Relaxed structures from a DFT study of cyclo[CCHCHCHCH] adsorbed on N/Ti-terminated TiN(100)

They can include metastable forms and reference structures, such as a clean host or a free molecule. Learned potentials proposed many of the starting structures, and made any amorphous part.

A slab (C5H4N48Ti48), relaxed in rev-vdW-DF2 with the first 48 atoms held:
105
Lattice="10.7848 0 0 -4.148 9.9552 0 0 0 22.5" pbc="T T F"
N 0.01 0 6
Ti 2.084 0.415 6
N 4.158 0.83 6
Ti 6.232 1.244 6
N 8.306 1.659 6
Ti -0.405 2.074 6
N 1.669 2.489 6
Ti 3.743 2.904 6
N 5.817 3.318 6
Ti 7.891 3.733 6
N -0.82 4.148 6
Ti 1.254 4.563 6
N 3.328 4.978 6
Ti 5.402 5.392 6
N 7.476 5.807 6
Ti -1.234 6.222 6
N 0.84 6.637 6
Ti 2.914 7.052 6
N 4.988 7.466 6
Ti 7.062 7.881 6
N -1.649 8.296 6
Ti 0.425 8.711 6
N 2.499 9.126 6
Ti 4.573 9.54 6
Ti 0.01 0 8.115
N 2.084 0.415 8.115
Ti 4.158 0.83 8.115
N 6.232 1.244 8.115
Ti 8.306 1.659 8.115
N -0.405 2.074 8.115
Ti 1.669 2.489 8.115
N 3.743 2.904 8.115
Ti 5.817 3.318 8.115
N 7.891 3.733 8.115
Ti -0.82 4.148 8.115
N 1.254 4.563 8.115
Ti 3.328 4.978 8.115
N 5.402 5.392 8.115
Ti 7.476 5.807 8.115
N -1.234 6.222 8.115
Ti 0.84 6.637 8.115
N 2.914 7.052 8.115
Ti 4.988 7.466 8.115
N 7.062 7.881 8.115
Ti -1.649 8.296 8.115
N 0.425 8.711 8.115
Ti 2.499 9.126 8.115
N 4.573 9.54 8.115
N 0.017 0.003 10.245
Ti 2.09 0.411 10.192
Ti 6.22 1.241 10.215
N 8.304 1.661 10.236
Ti -0.394 2.067 10.225
N 1.669 2.481 10.245
Ti 3.739 2.881 10.233
N 5.817 3.32 10.236
Ti 7.891 3.733 10.209
N -0.823 4.149 10.236
Ti 1.254 4.55 10.224
N 3.327 4.976 10.237
Ti 5.399 5.395 10.208
N 7.475 5.807 10.236
Ti -1.236 6.235 10.215
N 0.84 6.637 10.243
Ti 2.91 7.054 10.205
N 4.989 7.468 10.237
Ti 7.081 7.893 10.233
Ti 0.402 8.726 10.227
N 2.499 9.125 10.243
Ti 4.584 9.546 10.224
N 4.151 0.826 10.259
N -1.648 8.305 10.259
Ti 8.287 1.673 12.226
Ti 1.643 2.572 12.241
Ti 5.818 3.337 12.225
Ti -0.839 4.161 12.226
Ti 3.336 4.991 12.226
Ti 7.459 5.799 12.225
Ti 0.861 6.629 12.236
Ti 4.979 7.454 12.226
Ti 2.514 9.109 12.236
Ti 6.56 9.947 12.241
Ti 4.275 0.833 12.319
Ti -1.607 8.187 12.319
N 0.442 8.7 12.346
N 6.241 1.25 12.389
N -0.417 2.083 12.38
N 3.74 2.92 12.363
N 7.887 3.736 12.377
N 1.253 4.569 12.393
N 5.402 5.393 12.379
N -1.236 6.211 12.389
N 2.918 7.049 12.379
N 7.045 7.878 12.364
N 4.566 9.539 12.393
N 2.001 0.47 12.663
C 2.503 0.136 13.95
H 3.836 1.86 14.528
H -2.722 8.197 14.53
C 3.603 0.799 14.611
C -1.831 8.821 14.612
C -0.868 8.739 15.655
C -0.097 9.897 15.655
H 4.837 0.188 16.367
H -0.791 7.92 16.368

A slab (C5H4N48Ti48), relaxed in rev-vdW-DF2 with the first 48 atoms held:
105
Lattice="10.7848 0 0 -4.148 9.9552 0 0 0 22.5" pbc="T T F"
N 0.01 0 6
Ti 2.084 0.415 6
N 4.158 0.83 6
Ti 6.232 1.244 6
N 8.306 1.659 6
Ti -0.405 2.074 6
N 1.669 2.489 6
Ti 3.743 2.904 6
N 5.817 3.318 6
Ti 7.891 3.733 6
N -0.82 4.148 6
Ti 1.254 4.563 6
N 3.328 4.978 6
Ti 5.402 5.392 6
N 7.476 5.807 6
Ti -1.234 6.222 6
N 0.84 6.637 6
Ti 2.914 7.052 6
N 4.988 7.466 6
Ti 7.062 7.881 6
N -1.649 8.296 6
Ti 0.425 8.711 6
N 2.499 9.126 6
Ti 4.573 9.54 6
Ti 0.01 0 8.115
N 2.084 0.415 8.115
Ti 4.158 0.83 8.115
N 6.232 1.244 8.115
Ti 8.306 1.659 8.115
N -0.405 2.074 8.115
Ti 1.669 2.489 8.115
N 3.743 2.904 8.115
Ti 5.817 3.318 8.115
N 7.891 3.733 8.115
Ti -0.82 4.148 8.115
N 1.254 4.563 8.115
Ti 3.328 4.978 8.115
N 5.402 5.392 8.115
Ti 7.476 5.807 8.115
N -1.234 6.222 8.115
Ti 0.84 6.637 8.115
N 2.914 7.052 8.115
Ti 4.988 7.466 8.115
N 7.062 7.881 8.115
Ti -1.649 8.296 8.115
N 0.425 8.711 8.115
Ti 2.499 9.126 8.115
N 4.573 9.54 8.115
N 0.012 0.001 10.244
Ti 2.123 0.451 10.21
Ti 6.178 1.227 10.227
Ti -0.367 2.088 10.23
Ti 3.724 2.853 10.21
N 5.818 3.319 10.239
Ti 7.909 3.74 10.227
Ti 1.256 4.522 10.23
N 3.328 4.975 10.244
Ti 5.409 5.402 10.227
N 7.479 5.805 10.245
Ti -1.234 6.202 10.227
Ti 2.913 7.071 10.221
N 4.985 7.468 10.242
Ti 7.055 7.871 10.226
N -1.65 8.294 10.239
Ti 0.42 8.767 10.227
N 2.489 9.132 10.247
Ti 4.555 9.534 10.222
N 4.156 0.831 10.258
N 8.303 1.66 10.252
N 1.672 2.487 10.269
N -0.811 4.142 10.25
N 0.838 6.639 10.252
N 2.067 0.383 12.242
Ti 8.316 1.664 12.232
N 3.766 2.931 12.242
Ti 5.809 3.303 12.224
Ti 3.328 4.999 12.224
Ti 7.48 5.805 12.242
Ti 0.838 6.625 12.232
Ti 4.983 7.469 12.238
Ti -1.638 8.309 12.224
Ti 2.471 9.144 12.244
Ti 6.627 9.947 12.224
Ti -0.803 4.137 12.252
N 6.227 1.251 12.364
N -0.399 2.058 12.397
N 7.894 3.726 12.388
N 1.271 4.564 12.397
N 5.4 5.391 12.39
N -1.227 6.222 12.388
N 2.907 7.054 12.385
N 7.062 7.884 12.39
N 0.417 8.712 12.364
N 4.568 9.546 12.385
Ti 1.734 2.446 12.456
Ti 4.105 0.863 12.908
C 2.732 1.779 14.44
H 4.395 3.285 14.708
H -2.174 9.623 14.706
C 2.8 0.377 14.795
C 4.054 2.251 14.796
C 4.101 0.011 15.217
C 4.888 1.187 15.218
H 5.943 1.252 15.48
H 0.294 8.966 15.478

A slab (C5H4N48Ti48), relaxed in rev-vdW-DF2 with the first 48 atoms held:
105
Lattice="10.7848 0 0 -4.148 9.9552 0 0 0 22.5" pbc="T T F"
N 0.01 0 6
Ti 2.084 0.415 6
N 4.158 0.83 6
Ti 6.232 1.244 6
N 8.306 1.659 6
Ti -0.405 2.074 6
N 1.669 2.489 6
Ti 3.743 2.904 6
N 5.817 3.318 6
Ti 7.891 3.733 6
N -0.82 4.148 6
Ti 1.254 4.563 6
N 3.328 4.978 6
Ti 5.402 5.392 6
N 7.476 5.807 6
Ti -1.234 6.222 6
N 0.84 6.637 6
Ti 2.914 7.052 6
N 4.988 7.466 6
Ti 7.062 7.881 6
N -1.649 8.296 6
Ti 0.425 8.711 6
N 2.499 9.126 6
Ti 4.573 9.54 6
Ti 0.01 0 8.115
N 2.084 0.415 8.115
Ti 4.158 0.83 8.115
N 6.232 1.244 8.115
Ti 8.306 1.659 8.115
N -0.405 2.074 8.115
Ti 1.669 2.489 8.115
N 3.743 2.904 8.115
Ti 5.817 3.318 8.115
N 7.891 3.733 8.115
Ti -0.82 4.148 8.115
N 1.254 4.563 8.115
Ti 3.328 4.978 8.115
N 5.402 5.392 8.115
Ti 7.476 5.807 8.115
N -1.234 6.222 8.115
Ti 0.84 6.637 8.115
N 2.914 7.052 8.115
Ti 4.988 7.466 8.115
N 7.062 7.881 8.115
Ti -1.649 8.296 8.115
N 0.425 8.711 8.115
Ti 2.499 9.126 8.115
N 4.573 9.54 8.115
Ti 2.093 0.401 10.231
Ti 6.228 1.236 10.232
N 8.304 1.657 10.247
Ti -0.404 2.065 10.223
N 1.671 2.49 10.246
Ti 3.746 2.907 10.221
N 5.817 3.317 10.244
Ti 7.888 3.729 10.223
N -0.819 4.148 10.248
Ti 1.255 4.584 10.214
N 3.326 4.982 10.246
Ti 5.397 5.392 10.222
N 7.483 5.811 10.246
Ti -1.203 6.241 10.227
Ti 2.879 7.052 10.226
N 4.983 7.468 10.246
Ti 7.078 7.889 10.226
Ti 0.425 8.694 10.194
Ti 4.566 9.54 10.227
N -4.136 9.952 10.246
N 4.157 0.833 10.255
N 0.84 6.636 10.263
N -1.645 8.296 10.258
N 2.497 9.125 10.259
Ti 8.305 1.65 12.241
Ti 1.674 2.484 12.234
Ti 5.816 3.32 12.237
Ti -0.822 4.145 12.239
Ti 3.33 4.98 12.239
Ti 7.473 5.811 12.233
Ti 4.988 7.472 12.232
N 0.416 8.765 12.173
Ti -4.13 9.949 12.24
Ti 4.161 0.829 12.294
N 2.925 7.037 12.348
Ti -1.606 8.305 12.322
Ti 2.457 9.119 12.323
N 2.074 0.426 12.366
N 6.239 1.257 12.367
N -0.404 2.072 12.385
N 3.742 2.906 12.39
N 7.893 3.732 12.385
N 1.254 4.563 12.381
N 5.405 5.394 12.383
N -1.236 6.202 12.352
N 7.068 7.877 12.39
N 4.569 9.533 12.392
Ti 0.844 6.613 12.486
C 0.677 7.506 14.422
C -0.602 8.112 14.677
H 2.715 8.408 14.748
C 1.631 8.555 14.672
H -1.549 7.564 14.754
C -0.431 9.486 15.027
C 0.951 9.76 15.024
H 2.933 0.223 15.34
H 5.562 0.743 15.334

A slab (C5H4N48Ti48), relaxed in rev-vdW-DF2 with the first 48 atoms held:
105
Lattice="10.7848 0 0 -4.148 9.9552 0 0 0 22.5" pbc="T T F"
N 0.01 0 6
Ti 2.084 0.415 6
N 4.158 0.83 6
Ti 6.232 1.244 6
N 8.306 1.659 6
Ti -0.405 2.074 6
N 1.669 2.489 6
Ti 3.743 2.904 6
N 5.817 3.318 6
Ti 7.891 3.733 6
N -0.82 4.148 6
Ti 1.254 4.563 6
N 3.328 4.978 6
Ti 5.402 5.392 6
N 7.476 5.807 6
Ti -1.234 6.222 6
N 0.84 6.637 6
Ti 2.914 7.052 6
N 4.988 7.466 6
Ti 7.062 7.881 6
N -1.649 8.296 6
Ti 0.425 8.711 6
N 2.499 9.126 6
Ti 4.573 9.54 6
Ti 0.01 0 8.115
N 2.084 0.415 8.115
Ti 4.158 0.83 8.115
N 6.232 1.244 8.115
Ti 8.306 1.659 8.115
N -0.405 2.074 8.115
Ti 1.669 2.489 8.115
N 3.743 2.904 8.115
Ti 5.817 3.318 8.115
N 7.891 3.733 8.115
Ti -0.82 4.148 8.115
N 1.254 4.563 8.115
Ti 3.328 4.978 8.115
N 5.402 5.392 8.115
Ti 7.476 5.807 8.115
N -1.234 6.222 8.115
Ti 0.84 6.637 8.115
N 2.914 7.052 8.115
Ti 4.988 7.466 8.115
N 7.062 7.881 8.115
Ti -1.649 8.296 8.115
N 0.425 8.711 8.115
Ti 2.499 9.126 8.115
N 4.573 9.54 8.115
N 0.011 0.002 10.246
Ti 2.104 0.423 10.215
Ti 6.217 1.239 10.194
Ti -0.402 2.077 10.221
N 1.674 2.488 10.246
Ti 3.757 2.872 10.226
Ti 7.885 3.726 10.231
N -0.82 4.147 10.244
Ti 1.257 4.558 10.222
N 3.332 4.974 10.246
Ti 5.405 5.386 10.227
N 7.475 5.805 10.247
Ti -1.237 6.218 10.223
N 0.84 6.644 10.246
Ti 2.915 7.069 10.226
N 4.984 7.467 10.246
Ti 7.054 7.878 10.223
N -1.648 8.296 10.248
Ti 0.431 8.747 10.228
Ti 4.558 9.544 10.23
N 4.157 0.83 10.263
N 8.31 1.66 10.255
N 5.817 3.317 10.259
N 2.498 9.129 10.258
Ti 0.004 0.002 12.234
N 6.286 1.258 12.171
Ti 1.671 2.491 12.24
Ti -0.817 4.148 12.237
Ti 3.334 4.981 12.232
Ti 7.469 5.803 12.241
Ti 0.845 6.636 12.233
Ti 4.979 7.471 12.239
Ti -1.651 8.293 12.24
Ti 8.305 1.662 12.294
N 3.726 2.908 12.349
Ti 5.828 3.278 12.322
Ti 2.491 9.168 12.322
N 2.085 0.414 12.381
N -0.401 2.074 12.39
N 7.901 3.744 12.366
N 1.256 4.566 12.383
N 5.398 5.386 12.391
N -1.235 6.223 12.385
N 2.908 7.056 12.39
N 7.06 7.881 12.385
N 0.409 8.702 12.353
N 4.588 9.535 12.365
Ti 4.136 0.824 12.486
C 5.034 1.009 14.422
C 6.094 0.069 14.673
C 5.628 2.296 14.671
H 5.069 3.237 14.749
H 1.812 8.938 14.751
C 7.294 0.763 15.017
C 7.004 2.142 15.017
H 8.238 0.313 15.327
H 7.688 2.935 15.323
